Relaxed structures: Hf2CAs

Biaxial strain was applied to Hf2CAs in the (0001) plane. Positive strain is tensile. Indices refer to the conventional cell of the ordered crystal (P63/mmc). The atoms and the rest of the lattice relaxed, so that the only stress is the imposed one.

Hf2CAs (P63/mmc), relaxed in PBEsol+SOC (our DFT code):
{"group": "P6_3/mmc", "cell": {"a": 3.391, "c": 12.382}, "sites": [["As", "2c", "1/3", "2/3", 0.25], ["C", "2a", 0, 0, 0], ["Hf", "4f", "1/3", "2/3", 0.5989]]}

Hf2CAs (P63/mmc), relaxed in HISS (our DFT code):
{"group": "P6_3/mmc", "cell": {"a": 3.442, "c": 12.245}, "sites": [["As", "2c", "1/3", "2/3", 0.25], ["C", "2a", 0, 0, 0], ["Hf", "4f", "1/3", "2/3", 0.6007]]}

Hf2CAs (P63/mmc), -2% biaxial strain in the (0001) plane, relaxed in r2SCAN (our DFT code):
{"group": "P6_3/mmc", "cell": {"a": 3.379, "c": 12.49}, "sites": [["As", "2c", "1/3", "2/3", 0.25], ["C", "2a", 0, 0, 0], ["Hf", "4f", "1/3", "2/3", 0.5996]]}

Hf2CAs (P63/mmc), -2% biaxial strain in the (0001) plane, relaxed in PBEsol (Quantum ESPRESSO):
{"group": "P6_3/mmc", "cell": {"a": 3.329, "c": 12.655}, "sites": [["As", "2c", "1/3", "2/3", 0.25], ["C", "2a", 0, 0, 0], ["Hf", "4f", "1/3", "2/3", 0.5975]]}

Hf2CAs (P63/mmc), -2% biaxial strain in the (0001) plane, relaxed in PBEsol+SOC (our DFT code):
{"group": "P6_3/mmc", "cell": {"a": 3.324, "c": 12.633}, "sites": [["As", "2c", "1/3", "2/3", 0.25], ["C", "2a", 0, 0, 0], ["Hf", "4f", "1/3", "2/3", 0.5977]]}

Hf2CAs (P63/mmc), -2% biaxial strain in the (0001) plane, relaxed in HSE06 (our DFT code):
{"group": "P6_3/mmc", "cell": {"a": 3.373, "c": 12.522}, "sites": [["As", "2c", "1/3", "2/3", 0.25], ["C", "2a", 0, 0, 0], ["Hf", "4f", "1/3", "2/3", 0.5995]]}

Hf2CAs (P63/mmc), -2% biaxial strain in the (0001) plane, relaxed in HISS (our DFT code):
{"group": "P6_3/mmc", "cell": {"a": 3.373, "c": 12.418}, "sites": [["As", "2c", "1/3", "2/3", 0.25], ["C", "2a", 0, 0, 0], ["Hf", "4f", "1/3", "2/3", 0.6002]]}

Hf2CAs (P63/mmc), -1% biaxial strain in the (0001) plane, relaxed in r2SCAN (our DFT code):
{"group": "P6_3/mmc", "cell": {"a": 3.413, "c": 12.389}, "sites": [["As", "2c", "1/3", "2/3", 0.25], ["C", "2a", 0, 0, 0], ["Hf", "4f", "1/3", "2/3", 0.6001]]}

Hf2CAs (P63/mmc), -1% biaxial strain in the (0001) plane, relaxed in PBEsol (Quantum ESPRESSO):
{"group": "P6_3/mmc", "cell": {"a": 3.363, "c": 12.51}, "sites": [["As", "2c", "1/3", "2/3", 0.25], ["C", "2a", 0, 0, 0], ["Hf", "4f", "1/3", "2/3", 0.5983]]}

Hf2CAs (P63/mmc), -1% biaxial strain in the (0001) plane, relaxed in PBEsol+SOC (our DFT code):
{"group": "P6_3/mmc", "cell": {"a": 3.357, "c": 12.495}, "sites": [["As", "2c", "1/3", "2/3", 0.25], ["C", "2a", 0, 0, 0], ["Hf", "4f", "1/3", "2/3", 0.5984]]}

Hf2CAs (P63/mmc), -1% biaxial strain in the (0001) plane, relaxed in HSE06 (our DFT code):
{"group": "P6_3/mmc", "cell": {"a": 3.407, "c": 12.412}, "sites": [["As", "2c", "1/3", "2/3", 0.25], ["C", "2a", 0, 0, 0], ["Hf", "4f", "1/3", "2/3", 0.6]]}

Hf2CAs (P63/mmc), -1% biaxial strain in the (0001) plane, relaxed in HISS (our DFT code):
{"group": "P6_3/mmc", "cell": {"a": 3.408, "c": 12.339}, "sites": [["As", "2c", "1/3", "2/3", 0.25], ["C", "2a", 0, 0, 0], ["Hf", "4f", "1/3", "2/3", 0.6003]]}

Hf2CAs (P63/mmc), +1% biaxial strain in the (0001) plane, relaxed in r2SCAN (our DFT code):
{"group": "P6_3/mmc", "cell": {"a": 3.482, "c": 12.227}, "sites": [["As", "2c", "1/3", "2/3", 0.25], ["C", "2a", 0, 0, 0], ["Hf", "4f", "1/3", "2/3", 0.6004]]}

Hf2CAs (P63/mmc), +1% biaxial strain in the (0001) plane, relaxed in PBEsol (Quantum ESPRESSO):
{"group": "P6_3/mmc", "cell": {"a": 3.431, "c": 12.283}, "sites": [["As", "2c", "1/3", "2/3", 0.25], ["C", "2a", 0, 0, 0], ["Hf", "4f", "1/3", "2/3", 0.5994]]}

Hf2CAs (P63/mmc), +1% biaxial strain in the (0001) plane, relaxed in PBEsol+SOC (our DFT code):
{"group": "P6_3/mmc", "cell": {"a": 3.425, "c": 12.271}, "sites": [["As", "2c", "1/3", "2/3", 0.25], ["C", "2a", 0, 0, 0], ["Hf", "4f", "1/3", "2/3", 0.5995]]}

Hf2CAs (P63/mmc), +1% biaxial strain in the (0001) plane, relaxed in HSE06 (our DFT code):
{"group": "P6_3/mmc", "cell": {"a": 3.476, "c": 12.24}, "sites": [["As", "2c", "1/3", "2/3", 0.25], ["C", "2a", 0, 0, 0], ["Hf", "4f", "1/3", "2/3", 0.6005]]}

Hf2CAs (P63/mmc), +1% biaxial strain in the (0001) plane, relaxed in HISS (our DFT code):
{"group": "P6_3/mmc", "cell": {"a": 3.477, "c": 12.165}, "sites": [["As", "2c", "1/3", "2/3", 0.25], ["C", "2a", 0, 0, 0], ["Hf", "4f", "1/3", "2/3", 0.6009]]}

Hf2CAs (P63/mmc), +2% biaxial strain in the (0001) plane, relaxed in r2SCAN (our DFT code):
{"group": "P6_3/mmc", "cell": {"a": 3.517, "c": 12.147}, "sites": [["As", "2c", "1/3", "2/3", 0.25], ["C", "2a", 0, 0, 0], ["Hf", "4f", "1/3", "2/3", 0.6006]]}

Hf2CAs (P63/mmc), +2% biaxial strain in the (0001) plane, relaxed in PBEsol (Quantum ESPRESSO):
{"group": "P6_3/mmc", "cell": {"a": 3.465, "c": 12.185}, "sites": [["As", "2c", "1/3", "2/3", 0.25], ["C", "2a", 0, 0, 0], ["Hf", "4f", "1/3", "2/3", 0.5997]]}

Hf2CAs (P63/mmc), +2% biaxial strain in the (0001) plane, relaxed in PBEsol+SOC (our DFT code):
{"group": "P6_3/mmc", "cell": {"a": 3.459, "c": 12.177}, "sites": [["As", "2c", "1/3", "2/3", 0.25], ["C", "2a", 0, 0, 0], ["Hf", "4f", "1/3", "2/3", 0.5998]]}

Hf2CAs (P63/mmc), +2% biaxial strain in the (0001) plane, relaxed in HSE06 (our DFT code):
{"group": "P6_3/mmc", "cell": {"a": 3.51, "c": 12.157}, "sites": [["As", "2c", "1/3", "2/3", 0.25], ["C", "2a", 0, 0, 0], ["Hf", "4f", "1/3", "2/3", 0.6008]]}

Hf2CAs (P63/mmc), +2% biaxial strain in the (0001) plane, relaxed in HISS (our DFT code):
{"group": "P6_3/mmc", "cell": {"a": 3.511, "c": 12.088}, "sites": [["As", "2c", "1/3", "2/3", 0.25], ["C", "2a", 0, 0, 0], ["Hf", "4f", "1/3", "2/3", 0.6011]]}

Hf2CAs (P63/mmc), +2% biaxial strain in the (0001) plane, other dimensions held, relaxed in r2SCAN (our DFT code):
{"group": "P6_3/mmc", "cell": {"a": 3.517, "c": 12.305}, "sites": [["As", "2c", "1/3", "2/3", 0.25], ["C", "2a", 0, 0, 0], ["Hf", "4f", "1/3", "2/3", 0.6003]]}

Hf2CAs (P63/mmc), +2% biaxial strain in the (0001) plane, other dimensions held, relaxed in PBEsol (Quantum ESPRESSO):
{"group": "P6_3/mmc", "cell": {"a": 3.465, "c": 12.395}, "sites": [["As", "2c", "1/3", "2/3", 0.25], ["C", "2a", 0, 0, 0], ["Hf", "4f", "1/3", "2/3", 0.5991]]}

Hf2CAs (P63/mmc), +2% biaxial strain in the (0001) plane, other dimensions held, relaxed in PBEsol+SOC (our DFT code):
{"group": "P6_3/mmc", "cell": {"a": 3.459, "c": 12.38}, "sites": [["As", "2c", "1/3", "2/3", 0.25], ["C", "2a", 0, 0, 0], ["Hf", "4f", "1/3", "2/3", 0.5992]]}

Hf2CAs (P63/mmc), +2% biaxial strain in the (0001) plane, other dimensions held, relaxed in HSE06 (our DFT code):
{"group": "P6_3/mmc", "cell": {"a": 3.51, "c": 12.33}, "sites": [["As", "2c", "1/3", "2/3", 0.25], ["C", "2a", 0, 0, 0], ["Hf", "4f", "1/3", "2/3", 0.6004]]}

Hf2CAs (P63/mmc), +2% biaxial strain in the (0001) plane, other dimensions held, relaxed in HISS (our DFT code):
{"group": "P6_3/mmc", "cell": {"a": 3.511, "c": 12.246}, "sites": [["As", "2c", "1/3", "2/3", 0.25], ["C", "2a", 0, 0, 0], ["Hf", "4f", "1/3", "2/3", 0.6008]]}
